Relaxed point defects in Ca3N2 (Ia-3)

Each is one defect in a periodic cell, named by the atoms that it adds and removes. Nearby atoms may have rearranged, and its site needn't be the most stable one. Unless it was free, the lattice is the bulk crystal's, which may come from another functional.

One N vacancy (Ca48N31, charge +3), relaxed in r2SCAN:
79
Lattice="0 0 -11.402 0 11.402 0 11.402 0 0" pbc="T T T"
N 8.53 2.38 -11.395
N 5.679 5.713 -11.378
N 8.527 8.098 -11.393
N 2.858 9.033 -11.353
N -0.001 11.373 -11.392
N 5.673 11.386 -11.368
Ca 4.217 1.607 -10.439
Ca 7.294 4.166 -10.327
Ca 1.606 7.171 -10.313
Ca 9.742 9.882 -10.309
Ca 4.843 9.513 -10.148
Ca 10.304 1.589 -9.889
Ca 1.094 4.087 -9.898
Ca 6.86 7.219 -9.868
Ca 1.391 10.221 -9.906
Ca 7.231 1.07 -9.797
Ca 4.175 4.631 -9.794
Ca 9.92 6.782 -9.817
N 5.664 2.807 -8.989
N 0.01 8.564 -9.018
N 2.387 5.7 -8.553
N 8.125 5.698 -8.554
N 9.003 11.401 -8.553
N 0.011 2.834 -8.09
N 5.663 8.591 -8.116
Ca 9.92 4.616 -7.288
Ca 4.176 6.765 -7.311
Ca 7.231 10.327 -7.31
Ca 1.392 1.178 -7.202
Ca 6.86 4.18 -7.236
Ca 1.091 7.308 -7.209
Ca 10.301 9.807 -7.217
Ca 4.841 1.887 -6.958
Ca 9.746 1.515 -6.795
Ca 1.609 4.226 -6.796
Ca 7.296 7.232 -6.783
Ca 4.22 9.79 -6.664
N 2.857 2.366 -5.752
N 0.002 0.021 -5.717
N 5.676 0.014 -5.739
N 8.528 3.3 -5.714
N 0.016 5.705 -5.702
N 5.682 5.687 -5.726
N 2.88 8.118 -5.705
N 8.529 9.017 -5.709
Ca 7.318 1.52 -4.576
Ca 4.085 4.205 -4.587
Ca 9.803 7.213 -4.61
Ca 1.584 9.889 -4.611
Ca 1.07 1.599 -4.155
Ca 10.297 4.109 -4.186
Ca 4.611 7.28 -4.177
Ca 6.801 9.807 -4.179
Ca 4.159 1.067 -4.082
Ca 7.205 4.606 -4.109
Ca 1.501 6.801 -4.1
Ca 9.882 10.309 -4.113
N 5.67 2.825 -3.328
N 11.395 8.561 -3.314
N 3.298 5.699 -2.852
N 8.992 5.701 -2.853
N 2.376 11.4 -2.852
N 8.092 11.4 -2.852
N 11.397 2.838 -2.39
N 5.671 8.572 -2.377
Ca 9.881 1.091 -1.593
Ca 1.501 4.6 -1.601
Ca 7.204 6.791 -1.593
Ca 1.072 9.798 -1.55
Ca 4.157 10.328 -1.624
Ca 6.802 1.591 -1.524
Ca 4.612 4.119 -1.527
Ca 10.298 7.288 -1.518
Ca 1.582 1.508 -1.092
Ca 9.801 4.184 -1.097
Ca 4.083 7.194 -1.119
Ca 7.315 9.88 -1.126
N 2.881 3.279 -0.002
N 0.012 5.689 0

One N vacancy (Ca48N31, charge +1), relaxed in r2SCAN:
79
Lattice="0 0 -11.402 0 11.402 0 11.402 0 0" pbc="T T T"
N 8.546 8.094 -11.372
N 2.84 9.003 -11.396
Ca 4.085 1.499 -10.316
Ca 7.276 4.182 -10.309
Ca 1.59 7.18 -10.321
Ca 9.709 9.803 -10.21
Ca 1.088 4.085 -9.906
Ca 6.791 7.274 -9.88
Ca 4.653 9.796 -9.893
Ca 7.18 1.084 -9.812
Ca 10.203 1.694 -9.807
Ca 4.184 4.603 -9.82
Ca 9.889 6.745 -9.801
Ca 1.597 10.204 -9.711
N 5.683 2.836 -9.014
N 11.391 8.558 -9.007
N 9.005 0.008 -8.564
N 2.388 5.685 -8.567
N 8.096 5.68 -8.552
N 3.306 11.371 -8.552
N 11.369 2.852 -8.099
N 5.722 8.551 -8.1
Ca 1.498 1.089 -7.317
Ca 9.877 4.606 -7.279
Ca 4.19 6.787 -7.306
Ca 7.218 10.308 -7.279
Ca 4.602 1.584 -7.217
Ca 6.787 4.096 -7.212
Ca 1.093 7.276 -7.219
Ca 10.319 9.811 -7.184
Ca 9.795 1.512 -6.751
Ca 1.583 4.186 -6.801
Ca 7.302 7.21 -6.788
Ca 4.125 9.879 -6.797
N 11.398 0 -5.702
N 2.835 2.391 -5.718
N 8.55 3.303 -5.68
N 5.7 5.699 -5.706
N 11.398 5.701 -5.705
N 2.851 8.099 -5.723
N 8.566 9.011 -5.69
N 5.7 11.399 -5.702
Ca 1.602 9.891 -4.659
Ca 7.271 1.523 -4.612
Ca 4.097 4.193 -4.617
Ca 9.814 7.216 -4.602
Ca 1.082 1.59 -4.224
Ca 10.309 4.125 -4.186
Ca 4.616 7.299 -4.195
Ca 6.801 9.813 -4.188
Ca 4.182 1.093 -4.128
Ca 7.207 4.616 -4.101
Ca 1.522 6.79 -4.132
Ca 9.901 10.308 -4.085
N 5.677 2.851 -3.306
N 0.034 8.546 -3.308
N 8.094 0.032 -2.857
N 3.302 5.722 -2.852
N 9.011 5.713 -2.838
N 2.396 11.391 -2.845
N 0.009 2.84 -2.401
N 5.712 8.566 -2.393
Ca 9.805 1.194 -1.695
Ca 1.51 4.654 -1.606
Ca 7.214 6.801 -1.591
Ca 1.192 9.712 -1.599
Ca 4.219 10.32 -1.591
Ca 6.744 1.602 -1.514
Ca 4.607 4.127 -1.525
Ca 10.308 7.318 -1.504
Ca 1.691 1.595 -1.198
Ca 9.812 4.219 -1.085
Ca 4.126 7.216 -1.094
Ca 7.317 9.9 -1.096
N 8.558 2.396 -0.014
N 2.852 3.305 -0.034
N 5.702 5.699 -0.003
N 11.4 5.702 -0.004
N 5.702 11.4 -0.001

One N vacancy (Ca48N31, charge +2, atomic moments summing to 0.3 μB), relaxed in r2SCAN:
79
Lattice="0 0 -11.402 0 11.402 0 11.402 0 0" pbc="T T T"
N 8.547 8.102 -11.382
N 2.824 9.022 -11.391
Ca 4.098 1.506 -10.303
Ca 7.276 4.178 -10.314
Ca 1.588 7.177 -10.328
Ca 9.673 9.78 -10.188
Ca 1.1 4.099 -9.898
Ca 6.794 7.271 -9.882
Ca 4.664 9.801 -9.898
Ca 7.178 1.076 -9.814
Ca 10.183 1.728 -9.785
Ca 4.191 4.606 -9.81
Ca 9.893 6.736 -9.803
Ca 1.619 10.184 -9.677
N 5.694 2.833 -9.015
N 11.386 8.573 -9.026
N 9.023 0.013 -8.579
N 2.387 5.696 -8.571
N 8.102 5.673 -8.561
N 3.297 11.379 -8.552
N 11.377 2.852 -8.106
N 5.727 8.559 -8.107
Ca 1.506 1.101 -7.303
Ca 9.878 4.605 -7.274
Ca 4.191 6.792 -7.305
Ca 7.221 10.311 -7.28
Ca 4.605 1.594 -7.21
Ca 6.791 4.096 -7.211
Ca 1.089 7.276 -7.223
Ca 10.325 9.811 -7.183
Ca 1.593 4.193 -6.798
Ca 7.302 7.209 -6.794
Ca 4.13 9.88 -6.798
Ca 9.799 1.507 -6.74
N 11.398 -0.001 -5.704
N 2.831 2.39 -5.706
N 8.558 3.297 -5.675
N 5.701 5.7 -5.706
N 11.399 5.701 -5.704
N 2.842 8.105 -5.729
N 8.569 9.012 -5.7
N 5.7 11.399 -5.703
Ca 1.599 9.896 -4.669
Ca 7.268 1.522 -4.609
Ca 4.098 4.194 -4.613
Ca 9.805 7.209 -4.606
Ca 1.074 1.587 -4.226
Ca 10.312 4.124 -4.182
Ca 4.61 7.299 -4.196
Ca 6.796 9.804 -4.194
Ca 4.179 1.088 -4.129
Ca 7.206 4.609 -4.101
Ca 1.521 6.793 -4.135
Ca 9.894 10.297 -4.099
N 5.67 2.842 -3.299
N 0.026 8.547 -3.3
N 8.103 0.023 -2.856
N 3.296 5.727 -2.845
N 9.012 5.702 -2.836
N 2.377 11.387 -2.829
N 0.014 2.825 -2.381
N 5.701 8.568 -2.392
Ca 9.782 1.216 -1.73
Ca 1.506 4.665 -1.602
Ca 7.207 6.796 -1.6
Ca 1.214 9.677 -1.621
Ca 4.221 10.327 -1.59
Ca 6.735 1.6 -1.51
Ca 4.606 4.132 -1.523
Ca 10.297 7.303 -1.511
Ca 1.725 1.617 -1.218
Ca 9.813 4.221 -1.078
Ca 4.124 7.219 -1.091
Ca 7.302 9.893 -1.107
N 8.574 2.377 -0.018
N 2.852 3.296 -0.026
N 5.702 5.7 -0.002
N 11.4 5.702 -0.003
N 5.701 11.401 -0.002

One Ca vacancy (Ca47N32, charge -2), relaxed in r2SCAN:
79
Lattice="0 0 -11.402 0 11.402 0 11.402 0 0" pbc="T T T"
N 8.51 2.392 -11.392
N 5.706 5.705 -11.391
N 0.002 5.75 -11.361
N 8.551 8.094 -11.396
N 2.881 8.975 -11.35
N 5.723 11.387 -11.384
Ca 4.051 1.491 -10.362
Ca 7.283 4.175 -10.301
Ca 1.601 7.225 -10.285
Ca 9.821 9.891 -10.344
Ca 10.322 1.592 -9.922
Ca 1.083 4.083 -9.909
Ca 6.799 7.29 -9.885
Ca 4.601 9.808 -9.875
Ca 7.204 1.091 -9.82
Ca 4.177 4.59 -9.816
Ca 9.902 6.794 -9.791
Ca 1.494 10.358 -9.78
N 5.704 2.863 -9.044
N 11.401 8.54 -9.027
N 2.408 5.712 -8.556
N 8.966 11.378 -8.598
N 8.106 5.686 -8.537
N 3.293 11.392 -8.549
N 11.395 2.841 -8.104
N 5.701 8.539 -8.103
Ca 4.643 1.582 -7.278
Ca 9.896 4.575 -7.259
Ca 4.195 6.792 -7.286
Ca 10.254 9.736 -7.266
Ca 7.193 10.3 -7.289
Ca 6.785 4.093 -7.205
Ca 1.096 7.318 -7.193
Ca 1.521 1.132 -7.091
Ca 9.821 1.442 -6.808
Ca 1.631 4.2 -6.809
Ca 7.298 7.206 -6.785
Ca 4.088 9.889 -6.787
N 3.067 2.56 -5.899
N 11.331 11.215 -5.884
N 8.556 3.253 -5.694
N 0.018 5.701 -5.688
N 5.751 5.723 -5.686
N 2.868 8.106 -5.705
N 8.512 8.968 -5.689
N 5.675 11.38 -5.702
Ca 7.213 1.504 -4.604
Ca 4.149 4.23 -4.633
Ca 9.815 7.173 -4.585
Ca 1.553 10.043 -4.585
Ca 3.972 1.181 -4.158
Ca 10.476 3.928 -4.17
Ca 4.626 7.314 -4.177
Ca 6.787 9.812 -4.182
Ca 7.285 4.585 -4.1
Ca 1.526 6.859 -4.104
Ca 9.905 10.323 -4.149
N 5.679 2.867 -3.283
N 11.392 8.569 -3.281
N 8.085 0.008 -2.863
N 9 5.713 -2.846
N 3.301 5.75 -2.842
N 2.537 11.249 -2.781
N 5.744 8.53 -2.389
N 11.285 2.999 -2.175
Ca 9.889 1.14 -1.614
Ca 1.477 4.656 -1.559
Ca 7.217 6.79 -1.599
Ca 4.248 10.29 -1.586
Ca 6.77 1.59 -1.514
Ca 4.592 4.131 -1.525
Ca 10.319 7.316 -1.503
Ca 1.149 9.791 -1.486
Ca 1.561 1.541 -1.405
Ca 4.119 7.22 -1.074
Ca 7.321 9.89 -1.09
Ca 9.751 4.247 -1.046
N 2.856 3.304 -0.036
N 11.396 11.395 -0.045

One Ca vacancy (Ca47N32, charge -1, atomic moments summing to 0.7 μB), loosely relaxed in r2SCAN:
79
Lattice="0 0 -11.402 0 11.402 0 11.402 0 0" pbc="T T T"
N 8.509 2.389 -11.386
N 5.7 5.707 -11.394
N 0.004 5.762 -11.355
N 8.547 8.107 -11.391
N 2.868 8.986 -11.359
N 5.711 11.385 -11.382
Ca 4.053 1.494 -10.351
Ca 7.288 4.187 -10.305
Ca 1.598 7.233 -10.275
Ca 9.816 9.899 -10.341
Ca 10.338 1.597 -9.94
Ca 1.091 4.091 -9.914
Ca 6.793 7.287 -9.887
Ca 4.598 9.81 -9.877
Ca 7.209 1.093 -9.82
Ca 4.181 4.594 -9.819
Ca 9.892 6.806 -9.79
Ca 1.499 10.358 -9.799
N 5.717 2.865 -9.047
N 11.388 8.563 -8.989
N 2.409 5.713 -8.552
N 9.003 11.391 -8.565
N 8.109 5.695 -8.531
N 3.276 11.399 -8.54
N 11.395 2.836 -8.107
N 5.709 8.55 -8.101
Ca 4.673 1.581 -7.285
Ca 9.901 4.594 -7.261
Ca 4.203 6.799 -7.293
Ca 7.204 10.307 -7.287
Ca 1.559 1.162 -7.155
Ca 6.785 4.104 -7.206
Ca 1.099 7.3 -7.198
Ca 10.276 9.763 -7.245
Ca 9.797 1.499 -6.83
Ca 1.624 4.197 -6.806
Ca 7.299 7.213 -6.784
Ca 4.1 9.888 -6.796
N 3.068 2.547 -5.924
N 11.358 11.241 -5.831
N 8.557 3.252 -5.702
N 0.02 5.695 -5.689
N 5.746 5.732 -5.687
N 2.851 8.116 -5.697
N 8.549 8.991 -5.693
N 5.673 11.378 -5.706
Ca 7.206 1.5 -4.605
Ca 4.151 4.222 -4.635
Ca 9.813 7.156 -4.592
Ca 1.601 9.939 -4.557
Ca 3.968 1.176 -4.175
Ca 10.467 3.934 -4.174
Ca 4.618 7.311 -4.177
Ca 6.771 9.814 -4.184
Ca 7.276 4.59 -4.104
Ca 1.522 6.814 -4.104
Ca 9.882 10.278 -4.087
N 5.675 2.857 -3.288
N 11.397 8.545 -3.289
N 8.091 0.001 -2.865
N 3.299 5.736 -2.846
N 8.999 5.706 -2.846
N 2.52 11.234 -2.806
N 5.732 8.531 -2.391
N 11.274 2.997 -2.181
Ca 9.88 1.141 -1.602
Ca 1.478 4.647 -1.552
Ca 7.216 6.788 -1.597
Ca 4.24 10.291 -1.595
Ca 6.762 1.583 -1.511
Ca 4.593 4.128 -1.528
Ca 10.302 7.308 -1.499
Ca 1.131 9.78 -1.485
Ca 1.55 1.546 -1.407
Ca 4.111 7.219 -1.076
Ca 7.309 9.892 -1.092
Ca 9.749 4.249 -1.035
N 11.398 11.389 -0.054
N 2.853 3.292 -0.039

One interstitial N atom (Ca48N33, charge +1, atomic moments summing to 1.3 μB), loosely relaxed in r2SCAN:
81
Lattice="0 0 -11.402 0 11.402 0 11.402 0 0" pbc="T T T"
N 5.699 5.683 -11.399
N 11.4 5.68 -11.399
N 8.559 8.111 -11.375
N 2.888 8.956 -11.394
N 11.356 0.435 -10.955
Ca 4.086 1.488 -10.307
Ca 7.252 4.182 -10.316
Ca 1.596 7.166 -10.321
Ca 9.749 9.862 -10.241
Ca 1.087 4.059 -9.896
Ca 6.8 7.274 -9.883
Ca 4.643 9.778 -9.896
Ca 7.144 1.058 -9.811
Ca 4.176 4.584 -9.817
Ca 9.893 6.76 -9.802
Ca 1.569 10.222 -9.789
Ca 10.072 1.831 -9.683
N 5.677 2.826 -9.003
N 11.394 8.573 -9.012
N 2.389 5.676 -8.576
N 8.1 5.669 -8.555
N 3.284 11.36 -8.57
N 8.967 0.019 -8.531
N 5.718 8.535 -8.103
N 11.372 2.879 -8.036
Ca 1.481 1.084 -7.331
Ca 4.195 6.766 -7.308
Ca 7.212 10.294 -7.275
Ca 4.589 1.571 -7.215
Ca 6.784 4.085 -7.204
Ca 9.881 4.617 -7.246
Ca 1.086 7.269 -7.228
Ca 10.302 9.805 -7.189
Ca 1.592 4.18 -6.791
Ca 7.296 7.197 -6.79
Ca 4.127 9.865 -6.807
Ca 9.802 1.493 -6.691
N 2.839 2.372 -5.713
N 8.544 3.289 -5.665
N 0.002 5.68 -5.698
N 5.702 5.685 -5.698
N 2.856 8.078 -5.738
N 8.56 8.993 -5.685
N 0.002 11.382 -5.703
N 5.702 11.387 -5.703
Ca 1.603 9.874 -4.708
Ca 7.277 1.503 -4.591
Ca 4.107 4.17 -4.615
Ca 9.814 7.187 -4.613
Ca 1.096 1.557 -4.212
Ca 10.313 4.095 -4.172
Ca 1.521 6.753 -4.152
Ca 4.614 7.286 -4.197
Ca 6.807 9.8 -4.186
Ca 4.19 1.069 -4.128
Ca 7.207 4.598 -4.089
Ca 9.921 10.284 -4.074
N 0.028 8.489 -3.364
N 5.682 2.83 -3.298
N 2.435 11.347 -2.868
N 8.117 0.004 -2.829
N 3.302 5.695 -2.849
N 9.013 5.693 -2.827
N 0.009 2.795 -2.388
N 5.729 8.537 -2.398
Ca 1.332 9.532 -1.717
Ca 9.835 1.143 -1.615
Ca 1.507 4.609 -1.596
Ca 7.227 6.777 -1.58
Ca 4.26 10.304 -1.593
Ca 6.761 1.59 -1.505
Ca 4.605 4.094 -1.518
Ca 10.318 7.305 -1.505
Ca 1.651 1.504 -1.157
Ca 9.803 4.199 -1.083
Ca 4.149 7.183 -1.089
Ca 7.312 9.878 -1.089
N 0.044 10.926 -0.447
N 8.516 2.407 -0.007
N 2.844 3.255 -0.029
N 5.698 11.386 0

One interstitial N atom (Ca48N33, charge +3), relaxed in r2SCAN:
81
Lattice="0 0 -11.402 0 11.402 0 11.402 0 0" pbc="T T T"
N 5.699 5.7 -11.4
N 8.514 8.049 -11.389
N 2.815 9.011 -11.38
N 10.975 11.011 -11.24
Ca 4.084 1.504 -10.3
Ca 7.273 4.176 -10.317
Ca 1.584 7.172 -10.321
Ca 9.488 9.659 -10.03
Ca 1.11 4.08 -9.905
Ca 6.771 7.243 -9.88
Ca 4.662 9.801 -9.897
Ca 7.181 1.079 -9.826
Ca 10.191 1.714 -9.801
Ca 4.207 4.616 -9.785
Ca 9.895 6.679 -9.81
Ca 1.602 10.182 -9.678
N 5.704 2.817 -9.017
N 11.367 8.566 -9.007
N 2.379 5.701 -8.567
N 8.103 5.661 -8.56
N 3.288 11.377 -8.553
N 9.011 0.031 -8.549
N 11.381 2.842 -8.114
N 5.734 8.56 -8.107
Ca 1.513 1.106 -7.314
Ca 9.882 4.608 -7.267
Ca 4.188 6.787 -7.297
Ca 7.206 10.315 -7.257
Ca 4.611 1.602 -7.21
Ca 6.783 4.097 -7.212
Ca 1.086 7.271 -7.215
Ca 10.336 9.823 -7.142
Ca 1.597 4.196 -6.796
Ca 7.314 7.206 -6.793
Ca 4.12 9.879 -6.797
Ca 9.807 1.518 -6.737
N 5.702 -0.001 -5.705
N 2.828 2.382 -5.703
N 8.562 3.295 -5.672
N 0.002 5.698 -5.701
N 5.704 5.703 -5.701
N 2.839 8.106 -5.73
N 8.573 9.019 -5.696
N 0.002 11.399 -5.705
Ca 1.598 9.885 -4.664
Ca 7.284 1.518 -4.606
Ca 4.094 4.195 -4.612
Ca 9.81 7.205 -4.609
Ca 1.063 1.571 -4.262
Ca 10.314 4.128 -4.187
Ca 4.616 7.305 -4.192
Ca 6.789 9.804 -4.193
Ca 4.2 1.083 -4.149
Ca 7.212 4.612 -4.103
Ca 1.52 6.792 -4.135
Ca 9.893 10.297 -4.091
N 5.669 2.837 -3.295
N 0.023 8.559 -3.289
N 2.396 11.371 -2.851
N 8.119 0.022 -2.849
N 3.299 5.738 -2.844
N 9.022 5.702 -2.839
N 0.038 2.835 -2.398
N 5.704 8.58 -2.389
Ca 9.803 1.22 -1.725
Ca 1.506 4.723 -1.592
Ca 7.195 6.78 -1.612
Ca 1.214 9.685 -1.603
Ca 4.226 10.316 -1.58
Ca 6.743 1.596 -1.506
Ca 4.635 4.161 -1.526
Ca 10.297 7.318 -1.499
Ca 1.914 1.741 -1.369
Ca 9.819 4.228 -1.085
Ca 4.131 7.226 -1.087
Ca 7.314 9.899 -1.099
N 0.427 0.385 -0.165
N 5.699 0.001 0
N 8.589 2.39 -0.023
N 2.893 3.354 -0.017
N 0 5.699 0.001

One interstitial N atom (Ca48N33, charge -1), relaxed in r2SCAN:
81
Lattice="0 0 -11.402 0 11.402 0 11.402 0 0" pbc="T T T"
N 0.001 5.704 -11.4
N 5.702 5.699 -11.398
N 8.466 7.983 -11.371
N 2.812 8.987 -11.399
N 10.918 10.916 -11.228
Ca 4.067 1.509 -10.328
Ca 7.308 4.169 -10.323
Ca 1.557 7.221 -10.268
Ca 9.579 9.681 -10.093
Ca 10.335 1.47 -9.913
Ca 1.104 4.041 -9.948
Ca 6.751 7.241 -9.878
Ca 4.562 9.803 -9.892
Ca 1.421 10.341 -9.866
Ca 7.224 1.096 -9.807
Ca 4.196 4.619 -9.809
Ca 9.875 6.7 -9.793
N 5.698 2.834 -9.014
N 11.333 8.459 -8.902
N 2.395 5.678 -8.548
N 8.082 5.66 -8.534
N 3.283 11.387 -8.549
N 8.918 11.39 -8.453
N 11.397 2.824 -8.116
N 5.68 8.536 -8.102
Ca 1.514 1.089 -7.308
Ca 9.883 4.586 -7.292
Ca 4.175 6.79 -7.29
Ca 7.183 10.289 -7.252
Ca 4.605 1.582 -7.242
Ca 6.784 4.087 -7.215
Ca 1.091 7.28 -7.198
Ca 10.305 9.795 -7.155
Ca 9.802 1.511 -6.808
Ca 1.59 4.174 -6.823
Ca 7.296 7.206 -6.794
Ca 4.093 9.881 -6.794
N 5.7 -0.001 -5.705
N 11.401 0.002 -5.702
N 2.869 2.416 -5.733
N 8.545 3.3 -5.706
N 0.004 5.7 -5.708
N 5.704 5.704 -5.706
N 2.859 8.098 -5.689
N 8.54 8.982 -5.663
Ca 7.305 1.516 -4.61
Ca 4.114 4.2 -4.613
Ca 9.821 7.219 -4.579
Ca 1.599 9.892 -4.601
Ca 1.101 1.604 -4.247
Ca 10.316 4.131 -4.207
Ca 4.62 7.307 -4.184
Ca 6.797 9.823 -4.165
Ca 4.223 1.105 -4.147
Ca 7.223 4.612 -4.114
Ca 1.514 6.81 -4.11
Ca 9.892 10.314 -4.092
N 5.721 2.863 -3.302
N 0.009 8.578 -3.289
N 2.485 0.007 -2.949
N 8.12 0.014 -2.853
N 3.316 5.737 -2.867
N 9.002 5.721 -2.853
N 0.066 2.939 -2.504
N 5.707 8.57 -2.392
Ca 1.521 4.697 -1.608
Ca 7.201 6.781 -1.591
Ca 4.184 10.308 -1.595
Ca 9.984 1.055 -1.537
Ca 6.838 1.597 -1.513
Ca 4.657 4.163 -1.525
Ca 10.3 7.359 -1.46
Ca 1.065 9.931 -1.49
Ca 1.822 1.719 -1.31
Ca 9.851 4.183 -1.131
Ca 4.102 7.229 -1.083
Ca 7.338 9.89 -1.074
N 0.485 0.483 -0.174
N 5.704 -0.001 0.001
N 8.593 2.412 -0.01
N 2.94 3.416 -0.035

One interstitial N atom (Ca48N33, charge -3), loosely relaxed in r2SCAN:
81
Lattice="0 0 -11.402 0 11.402 0 11.402 0 0" pbc="T T T"
Ca 7.304 4.187 -10.287
Ca 1.586 7.185 -10.289
Ca 9.769 9.801 -10.319
Ca 3.843 1.523 -10.241
N 1.426 1.423 -9.979
Ca 10.458 1.485 -9.895
Ca 1.169 3.843 -9.872
Ca 6.814 7.288 -9.882
Ca 4.631 9.791 -9.859
Ca 1.505 10.454 -9.911
Ca 7.192 1.115 -9.814
Ca 4.202 4.625 -9.846
Ca 9.908 6.742 -9.806
N 5.697 2.878 -8.97
N 11.38 8.508 -8.973
N 2.438 5.701 -8.521
N 8.086 5.709 -8.54
N 8.977 11.378 -8.539
N 3.537 11.26 -8.428
N 5.755 8.502 -8.077
N 11.267 2.972 -7.863
Ca 1.527 1.16 -7.56
Ca 4.202 6.78 -7.285
Ca 7.211 10.318 -7.288
Ca 4.628 1.553 -7.203
Ca 6.782 4.109 -7.207
Ca 9.851 4.67 -7.225
Ca 1.113 7.299 -7.209
Ca 10.312 9.826 -7.221
Ca 9.788 1.543 -6.776
Ca 1.561 4.201 -6.779
Ca 7.311 7.217 -6.781
Ca 4.184 9.847 -6.729
N 2.883 2.433 -5.706
N 8.505 3.329 -5.651
N 5.724 5.713 -5.686
N 11.401 5.751 -5.666
N 2.863 8.085 -5.69
N 8.558 9.002 -5.692
N 11.371 11.397 -5.695
N 5.739 11.399 -5.646
Ca 1.593 9.906 -4.662
Ca 7.295 1.52 -4.595
Ca 4.12 4.194 -4.622
Ca 9.813 7.225 -4.596
Ca 1.119 1.584 -4.213
Ca 10.321 4.11 -4.19
Ca 4.626 7.305 -4.186
Ca 6.811 9.805 -4.18
Ca 4.192 1.112 -4.102
Ca 7.218 4.619 -4.09
Ca 1.522 6.808 -4.112
Ca 9.905 10.318 -4.091
N 0.003 8.528 -3.359
N 5.716 2.855 -3.316
N 3.33 5.749 -2.901
N 9.005 5.714 -2.851
N 2.432 11.374 -2.894
N 8.043 11.4 -2.875
N 11.386 2.861 -2.425
N 5.715 8.552 -2.399
Ca 9.804 1.083 -1.639
Ca 4.676 4.179 -1.555
Ca 1.544 4.63 -1.611
Ca 7.227 6.805 -1.595
Ca 1.089 9.763 -1.597
Ca 4.182 10.305 -1.57
Ca 6.747 1.594 -1.493
Ca 10.324 7.309 -1.498
Ca 9.827 4.18 -1.1
Ca 4.115 7.206 -1.084
Ca 7.314 9.903 -1.083
Ca 1.498 1.5 -0.948
N 11.087 11.085 -0.319
N 2.976 3.537 -0.141
N 8.515 2.427 -0.022
N 5.762 5.732 -0.002
N 11.394 5.702 -0.027
N 8.531 8.041 -0.002
N 2.866 8.971 -0.016
N 5.711 11.373 -0.005

One interstitial N atom (Ca48N33, charge +2, atomic moments summing to 0.6 μB), loosely relaxed in r2SCAN:
81
Lattice="0 0 -11.402 0 11.402 0 11.402 0 0" pbc="T T T"
N 8.559 8.106 -11.378
N 2.876 8.962 -11.396
N 5.701 11.382 -11.398
N 11.314 0.421 -10.96
Ca 4.094 1.492 -10.305
Ca 7.254 4.179 -10.311
Ca 1.598 7.16 -10.313
Ca 9.73 9.837 -10.215
Ca 1.09 4.076 -9.896
Ca 6.798 7.268 -9.883
Ca 4.641 9.779 -9.896
Ca 7.135 1.061 -9.808
Ca 4.183 4.59 -9.808
Ca 9.9 6.751 -9.803
Ca 1.572 10.206 -9.763
Ca 10.052 1.862 -9.669
N 5.678 2.828 -9
N 11.391 8.569 -9.007
N 2.394 5.673 -8.563
N 3.284 11.364 -8.566
N 8.98 0.021 -8.535
N 8.103 5.665 -8.549
N 5.726 8.541 -8.108
N 11.38 2.882 -8.034
Ca 1.487 1.077 -7.319
Ca 4.203 6.773 -7.308
Ca 7.214 10.298 -7.271
Ca 4.601 1.575 -7.211
Ca 6.78 4.082 -7.199
Ca 9.869 4.614 -7.247
Ca 1.093 7.273 -7.23
Ca 10.312 9.802 -7.177
Ca 1.609 4.181 -6.781
Ca 7.285 7.194 -6.787
Ca 4.129 9.859 -6.805
Ca 9.802 1.491 -6.682
N 2.842 2.374 -5.714
N 8.548 3.291 -5.665
N 5.698 5.681 -5.701
N 11.4 5.684 -5.702
N 2.855 8.077 -5.733
N 8.561 8.989 -5.688
N 0 11.384 -5.7
N 5.698 11.384 -5.7
Ca 1.599 9.876 -4.72
Ca 7.272 1.507 -4.597
Ca 4.112 4.172 -4.61
Ca 9.792 7.184 -4.613
Ca 1.089 1.565 -4.223
Ca 10.313 4.095 -4.169
Ca 1.531 6.749 -4.157
Ca 4.624 7.285 -4.202
Ca 6.803 9.793 -4.193
Ca 4.189 1.072 -4.125
Ca 7.199 4.598 -4.096
Ca 9.915 10.285 -4.083
N 0.024 8.483 -3.367
N 5.679 2.828 -3.294
N 3.298 5.705 -2.85
N 2.423 11.345 -2.867
N 8.119 0.001 -2.836
N 9.006 5.691 -2.835
N 0.009 2.794 -2.393
N 5.723 8.54 -2.403
Ca 1.349 9.507 -1.733
Ca 9.83 1.155 -1.638
Ca 1.5 4.614 -1.602
Ca 7.217 6.776 -1.593
Ca 4.269 10.309 -1.591
Ca 6.756 1.581 -1.506
Ca 4.601 4.096 -1.522
Ca 10.31 7.29 -1.506
Ca 1.672 1.529 -1.186
Ca 9.808 4.203 -1.086
Ca 4.155 7.186 -1.087
Ca 7.306 9.875 -1.097
N 0.088 10.944 -0.438
N 8.524 2.4 -0.009
N 2.842 3.261 -0.024
N 0.001 5.684 -0.001
N 5.702 5.678 0.001
